Relaxed structures from a DFT study of iPrOH adsorbed on bare Co(0001)

They can include metastable forms and reference structures, such as a clean host or a free molecule. Learned potentials proposed many of the starting structures, and made any amorphous part.

A slab (C3Co64H8O, net moment 115.3 μB), relaxed in r2SCAN+rVV10 with the first 32 atoms held:
76
Lattice="9.8533 0 0 -4.9267 8.5332 0 0 0 27" pbc="T T F"
Co 0 1.422 5
Co 2.463 1.422 5
Co 4.927 1.422 5
Co 7.39 1.422 5
Co -1.232 3.555 5
Co 1.232 3.555 5
Co 3.695 3.555 5
Co 6.158 3.555 5
Co -2.463 5.689 5
Co 0 5.689 5
Co 2.463 5.689 5
Co 4.927 5.689 5
Co -3.695 7.822 5
Co -1.232 7.822 5
Co 1.232 7.822 5
Co 3.695 7.822 5
Co 1.232 0.711 7.001
Co 3.695 0.711 7.001
Co 6.158 0.711 7.001
Co 8.622 0.711 7.001
Co 0 2.844 7.001
Co 2.463 2.844 7.001
Co 4.927 2.844 7.001
Co 7.39 2.844 7.001
Co -1.232 4.978 7.001
Co 1.232 4.978 7.001
Co 3.695 4.978 7.001
Co 6.158 4.978 7.001
Co -2.463 7.111 7.001
Co 0 7.111 7.001
Co 2.463 7.111 7.001
Co 4.927 7.111 7.001
Co -1.267 7.843 9.048
Co -0.024 1.437 9.086
Co 2.406 1.438 9.088
Co 4.889 1.449 9.051
Co 7.35 1.447 9.053
Co -1.271 3.578 9.053
Co 1.193 3.584 9.056
Co 3.657 3.577 9.054
Co 6.119 3.58 9.068
Co -2.505 5.711 9.053
Co -0.04 5.713 9.064
Co 2.424 5.712 9.061
Co 4.89 5.711 9.053
Co 1.191 7.845 9.063
Co 3.651 7.844 9.054
Co -3.736 7.866 9.089
Co 3.686 0.729 10.96
Co 6.125 0.73 10.987
Co 8.572 0.73 10.972
Co -0.038 2.875 10.975
Co 2.441 2.875 10.978
Co 4.894 2.863 10.993
Co 7.357 2.866 10.986
Co -1.264 4.997 10.989
Co 1.199 5 10.99
Co 3.662 4.996 10.987
Co 6.127 4.999 10.993
Co -2.483 7.115 10.965
Co -0.033 7.131 10.995
Co 2.427 7.128 10.988
Co 4.885 7.112 10.973
Co 1.199 0.73 11.143
O 1.35 0.653 13.274
H 2.239 0.276 13.357
H 8.66 1.152 13.53
H 5.014 7.549 13.46
C -4.493 8.387 14.087
C 9.123 0.745 14.436
H 8.362 0.176 14.972
H -2.911 7.216 14.973
H -0.401 1.582 15.055
C -3.747 7.85 15.285
H 1.563 0.135 15.899
H 5.44 7.241 15.897

A slab (C3Co64H8O, net moment 115.3 μB), relaxed in r2SCAN+rVV10 with the first 32 atoms held:
76
Lattice="9.8533 0 0 -4.9267 8.5332 0 0 0 27" pbc="T T F"
Co 0 1.422 5
Co 2.463 1.422 5
Co 4.927 1.422 5
Co 7.39 1.422 5
Co -1.232 3.555 5
Co 1.232 3.555 5
Co 3.695 3.555 5
Co 6.158 3.555 5
Co -2.463 5.689 5
Co 0 5.689 5
Co 2.463 5.689 5
Co 4.927 5.689 5
Co -3.695 7.822 5
Co -1.232 7.822 5
Co 1.232 7.822 5
Co 3.695 7.822 5
Co 1.232 0.711 7.001
Co 3.695 0.711 7.001
Co 6.158 0.711 7.001
Co 8.622 0.711 7.001
Co 0 2.844 7.001
Co 2.463 2.844 7.001
Co 4.927 2.844 7.001
Co 7.39 2.844 7.001
Co -1.232 4.978 7.001
Co 1.232 4.978 7.001
Co 3.695 4.978 7.001
Co 6.158 4.978 7.001
Co -2.463 7.111 7.001
Co 0 7.111 7.001
Co 2.463 7.111 7.001
Co 4.927 7.111 7.001
Co -1.278 7.842 9.047
Co -0.042 1.447 9.054
Co 2.422 1.447 9.053
Co 4.905 1.436 9.087
Co 7.335 1.437 9.089
Co -1.27 3.578 9.053
Co 1.191 3.579 9.068
Co 3.652 3.577 9.053
Co 6.119 3.583 9.054
Co -2.505 5.713 9.063
Co -0.038 5.709 9.05
Co 2.42 5.712 9.055
Co 4.885 5.713 9.062
Co -3.736 7.845 9.065
Co 3.658 7.843 9.058
Co 1.192 7.865 9.087
Co 1.197 0.73 10.989
Co 3.64 0.726 10.963
Co 8.599 0.73 10.977
Co -0.034 2.863 10.989
Co 2.428 2.863 10.991
Co 4.88 2.88 10.97
Co 7.364 2.88 10.973
Co -1.265 4.999 10.987
Co 1.195 4.998 10.993
Co 3.659 4.998 10.986
Co 6.124 5.002 10.987
Co -2.496 7.13 10.995
Co -0.048 7.11 10.962
Co 2.432 7.117 10.977
Co 4.894 7.13 10.991
Co 6.122 0.731 11.143
O 5.967 0.673 13.278
H 5.244 0.035 13.371
H 5.064 2.539 13.393
H 7.548 2.718 13.553
C 5.635 1.865 14.055
C 6.938 2.515 14.44
H 3.839 1.006 14.888
H 6.75 3.468 14.938
H 7.511 1.866 15.106
C 4.77 1.468 15.229
H 4.507 2.351 15.813
H 5.301 0.768 15.878

A slab (C3Co64H8O, net moment 115.3 μB), relaxed in r2SCAN+rVV10 with the first 32 atoms held:
76
Lattice="9.8533 0 0 -4.9267 8.5332 0 0 0 27" pbc="T T F"
Co 0 1.422 5
Co 2.463 1.422 5
Co 4.927 1.422 5
Co 7.39 1.422 5
Co -1.232 3.555 5
Co 1.232 3.555 5
Co 3.695 3.555 5
Co 6.158 3.555 5
Co -2.463 5.689 5
Co 0 5.689 5
Co 2.463 5.689 5
Co 4.927 5.689 5
Co -3.695 7.822 5
Co -1.232 7.822 5
Co 1.232 7.822 5
Co 3.695 7.822 5
Co 1.232 0.711 7.001
Co 3.695 0.711 7.001
Co 6.158 0.711 7.001
Co 8.622 0.711 7.001
Co 0 2.844 7.001
Co 2.463 2.844 7.001
Co 4.927 2.844 7.001
Co 7.39 2.844 7.001
Co -1.232 4.978 7.001
Co 1.232 4.978 7.001
Co 3.695 4.978 7.001
Co 6.158 4.978 7.001
Co -2.463 7.111 7.001
Co 0 7.111 7.001
Co 2.463 7.111 7.001
Co 4.927 7.111 7.001
Co -1.267 7.842 9.048
Co -0.024 1.437 9.086
Co 2.405 1.437 9.087
Co 4.888 1.448 9.051
Co 7.35 1.446 9.054
Co -1.272 3.577 9.054
Co 1.192 3.583 9.057
Co 3.657 3.575 9.054
Co 6.119 3.578 9.068
Co -2.505 5.709 9.052
Co -0.04 5.712 9.064
Co 2.424 5.711 9.061
Co 4.889 5.71 9.053
Co 1.19 7.844 9.063
Co 3.651 7.843 9.054
Co -3.737 7.865 9.09
Co 3.685 0.728 10.961
Co 6.124 0.729 10.987
Co 8.572 0.729 10.971
Co -0.038 2.873 10.977
Co 2.44 2.873 10.978
Co 4.893 2.862 10.993
Co 7.357 2.864 10.988
Co -1.264 4.995 10.988
Co 1.198 4.998 10.991
Co 3.661 4.994 10.986
Co 6.126 4.996 10.992
Co -2.482 7.113 10.963
Co -0.033 7.13 10.995
Co 2.426 7.127 10.987
Co 4.884 7.109 10.972
Co 1.198 0.727 11.144
O 1.326 0.603 13.278
H 2.242 0.302 13.37
H 5.089 7.419 13.365
H 8.622 0.943 13.574
C -4.461 8.236 14.042
C 9.105 0.498 14.451
H -2.816 7.092 14.839
H 3.45 8.38 14.937
H -0.47 1.303 15.133
C -3.679 7.66 15.199
H 5.545 6.978 15.771
H -3.333 8.454 15.864

A slab (C3Co64H8O, net moment 115.3 μB), relaxed in r2SCAN+rVV10 with the first 32 atoms held:
76
Lattice="9.8533 0 0 -4.9267 8.5332 0 0 0 27" pbc="T T F"
Co 0 1.422 5
Co 2.463 1.422 5
Co 4.927 1.422 5
Co 7.39 1.422 5
Co -1.232 3.555 5
Co 1.232 3.555 5
Co 3.695 3.555 5
Co 6.158 3.555 5
Co -2.463 5.689 5
Co 0 5.689 5
Co 2.463 5.689 5
Co 4.927 5.689 5
Co -3.695 7.822 5
Co -1.232 7.822 5
Co 1.232 7.822 5
Co 3.695 7.822 5
Co 1.232 0.711 7.001
Co 3.695 0.711 7.001
Co 6.158 0.711 7.001
Co 8.622 0.711 7.001
Co 0 2.844 7.001
Co 2.463 2.844 7.001
Co 4.927 2.844 7.001
Co 7.39 2.844 7.001
Co -1.232 4.978 7.001
Co 1.232 4.978 7.001
Co 3.695 4.978 7.001
Co 6.158 4.978 7.001
Co -2.463 7.111 7.001
Co 0 7.111 7.001
Co 2.463 7.111 7.001
Co 4.927 7.111 7.001
Co -0.04 1.444 9.055
Co 2.423 1.445 9.069
Co 4.883 1.445 9.053
Co 7.351 1.451 9.052
Co -1.273 3.579 9.063
Co 1.193 3.578 9.051
Co 3.652 3.577 9.053
Co 6.117 3.579 9.063
Co -2.505 5.713 9.063
Co -0.046 5.709 9.052
Co 2.422 5.73 9.088
Co 4.889 5.71 9.053
Co -3.735 7.848 9.054
Co -1.272 7.848 9.054
Co 1.208 7.835 9.083
Co 3.638 7.837 9.091
Co 1.198 0.732 10.992
Co 3.663 0.73 10.996
Co 6.113 0.748 10.964
Co 8.593 0.745 10.978
Co -0.034 2.865 10.986
Co 2.428 2.865 10.99
Co 4.893 2.863 10.99
Co 7.355 2.866 10.991
Co -1.267 4.998 10.989
Co 1.188 4.985 10.971
Co 3.672 4.981 10.968
Co 6.127 4.996 10.991
Co -2.495 7.131 10.989
Co -0.049 7.133 10.97
Co 4.913 7.13 10.969
Co 2.427 7.128 11.141
O 2.537 7.218 13.239
H 3.535 5.483 13.487
H 1.783 7.695 13.609
H 1.116 4.99 13.678
C 2.904 6.116 14.124
C 1.67 5.355 14.549
H 4.583 7.217 14.891
H 1.006 5.991 15.143
H 1.948 4.493 15.158
C 3.723 6.665 15.27
H 4.082 5.848 15.899
H 3.122 7.334 15.891

A slab (C3Co64H8O, net moment 103.7 μB), relaxed in rev-vdW-DF2 with the first 32 atoms held:
76
Lattice="9.8918 0 0 -4.9459 8.5665 0 0 0 27.1053" pbc="T T F"
Co 0 1.428 5.019
Co 2.473 1.428 5.019
Co 4.946 1.428 5.019
Co 7.419 1.428 5.019
Co -1.237 3.569 5.019
Co 1.237 3.569 5.019
Co 3.709 3.569 5.019
Co 6.182 3.569 5.019
Co -2.473 5.711 5.019
Co 0 5.711 5.019
Co 2.473 5.711 5.019
Co 4.946 5.711 5.019
Co -3.709 7.853 5.019
Co -1.237 7.853 5.019
Co 1.237 7.853 5.019
Co 3.709 7.853 5.019
Co 1.237 0.714 7.028
Co 3.709 0.714 7.028
Co 6.182 0.714 7.028
Co 8.656 0.714 7.028
Co 0 2.855 7.028
Co 2.473 2.855 7.028
Co 4.946 2.855 7.028
Co 7.419 2.855 7.028
Co -1.237 4.997 7.028
Co 1.237 4.997 7.028
Co 3.709 4.997 7.028
Co 6.182 4.997 7.028
Co -2.473 7.139 7.028
Co 0 7.139 7.028
Co 2.473 7.139 7.028
Co 4.946 7.139 7.028
Co 0.024 1.416 9.088
Co 2.468 1.414 9.086
Co 4.958 1.426 9.061
Co 7.43 1.425 9.065
Co -1.227 3.562 9.067
Co 1.246 3.565 9.066
Co 3.721 3.562 9.067
Co 6.193 3.564 9.071
Co -2.464 5.703 9.063
Co 0.011 5.706 9.07
Co 2.484 5.705 9.068
Co 4.958 5.704 9.065
Co -1.224 7.846 9.058
Co 1.246 7.847 9.069
Co 3.718 7.847 9.063
Co -3.699 7.864 9.085
Co 3.743 0.708 10.988
Co 6.188 0.71 11.014
Co 8.642 0.71 10.998
Co 0 2.868 11.004
Co 2.491 2.863 11.003
Co 4.955 2.851 11.016
Co 7.424 2.854 11.014
Co -1.23 4.994 11.016
Co 1.244 4.997 11.015
Co 3.717 4.992 11.015
Co 6.191 4.993 11.015
Co -2.45 7.12 10.992
Co 0.008 7.136 11.02
Co 2.477 7.133 11.013
Co 4.944 7.116 10.996
Co 1.238 0.709 11.126
H 2.32 0.342 13.339
O 1.393 0.653 13.276
H 5.186 7.487 13.456
H 8.703 0.966 13.6
C -4.398 8.34 14.098
C 9.222 0.579 14.494
H -2.715 7.246 14.922
H 3.567 8.51 15.044
H -0.383 1.434 15.124
C -3.587 7.822 15.27
H 1.707 0.087 15.902
H 5.688 7.152 15.886

A slab (C3Co64H8O, net moment 105.8 μB), relaxed in vdW-DF2 with the first 32 atoms held:
76
Lattice="10.2031 0 0 -5.1016 8.8362 0 0 0 27.9585" pbc="T T F"
Co 0 1.472 5.178
Co 2.55 1.472 5.178
Co 5.102 1.472 5.178
Co 7.652 1.472 5.178
Co -1.276 3.681 5.178
Co 1.276 3.681 5.178
Co 3.826 3.681 5.178
Co 6.377 3.681 5.178
Co -2.55 5.891 5.178
Co 0 5.891 5.178
Co 2.55 5.891 5.178
Co 5.102 5.891 5.178
Co -3.826 8.1 5.178
Co -1.276 8.1 5.178
Co 1.276 8.1 5.178
Co 3.826 8.1 5.178
Co 1.276 0.736 7.249
Co 3.826 0.736 7.249
Co 6.377 0.736 7.249
Co 8.928 0.736 7.249
Co 0 2.945 7.249
Co 2.55 2.945 7.249
Co 5.102 2.945 7.249
Co 7.652 2.945 7.249
Co -1.276 5.155 7.249
Co 1.276 5.155 7.249
Co 3.826 5.155 7.249
Co 6.377 5.155 7.249
Co -2.55 7.363 7.249
Co 0 7.363 7.249
Co 2.55 7.363 7.249
Co 5.102 7.363 7.249
Co 5.117 1.47 9.35
Co -1.26 8.091 9.348
Co 0.028 1.458 9.381
Co 2.547 1.457 9.38
Co 7.665 1.47 9.352
Co -1.264 3.674 9.354
Co 1.288 3.677 9.353
Co 3.84 3.673 9.354
Co 6.39 3.676 9.362
Co -2.54 5.883 9.353
Co 0.013 5.884 9.359
Co 2.564 5.884 9.358
Co 5.117 5.883 9.352
Co -3.813 8.113 9.379
Co 1.288 8.093 9.358
Co 3.837 8.093 9.351
Co 3.865 0.729 11.334
Co 8.915 0.73 11.341
Co 0.001 2.96 11.346
Co 2.573 2.956 11.346
Co -2.527 7.343 11.341
Co 5.101 7.34 11.34
Co 6.386 0.732 11.36
Co 5.113 2.94 11.361
Co 7.661 2.942 11.359
Co 3.838 5.15 11.36
Co -1.267 5.152 11.361
Co 1.286 5.154 11.36
Co 6.388 5.151 11.361
Co 0.011 7.359 11.364
Co 2.558 7.357 11.36
Co 1.278 0.732 11.485
O 1.46 0.776 13.774
H 2.39 0.495 13.854
H 9.063 1.068 14.158
H 5.441 7.887 14.174
C -4.464 8.792 14.717
C 9.61 0.788 15.062
H -0.304 1.702 15.588
H -2.741 7.828 15.63
H 8.937 0.208 15.697
C -3.615 8.413 15.93
H 1.823 0.47 16.462
H -4.203 7.801 16.618

The free adsorbate (C3H8O), relaxed in rev-vdW-DF2:
12
C3H8O
C -0.064 1.382 -0.13
C 0.309 -0.076 -0.329
C -0.709 -1.028 0.287
O 1.606 -0.244 0.272
H -0.144 1.607 0.944
H 0.701 2.038 -0.565
H -1.029 1.602 -0.607
H 0.385 -0.283 -1.416
H -0.406 -2.078 0.147
H -0.803 -0.836 1.366
H -1.696 -0.901 -0.18
H 1.85 -1.183 0.21

The free adsorbate (C3H8O), relaxed in vdW-DF2:
12
C3H8O
C -0.065 1.393 -0.13
C 0.302 -0.078 -0.329
C -0.723 -1.038 0.291
O 1.62 -0.25 0.288
H -0.14 1.622 0.935
H 0.696 2.039 -0.569
H -1.024 1.613 -0.603
H 0.391 -0.287 -1.403
H -0.418 -2.078 0.152
H -0.822 -0.847 1.361
H -1.702 -0.912 -0.18
H 1.885 -1.177 0.186
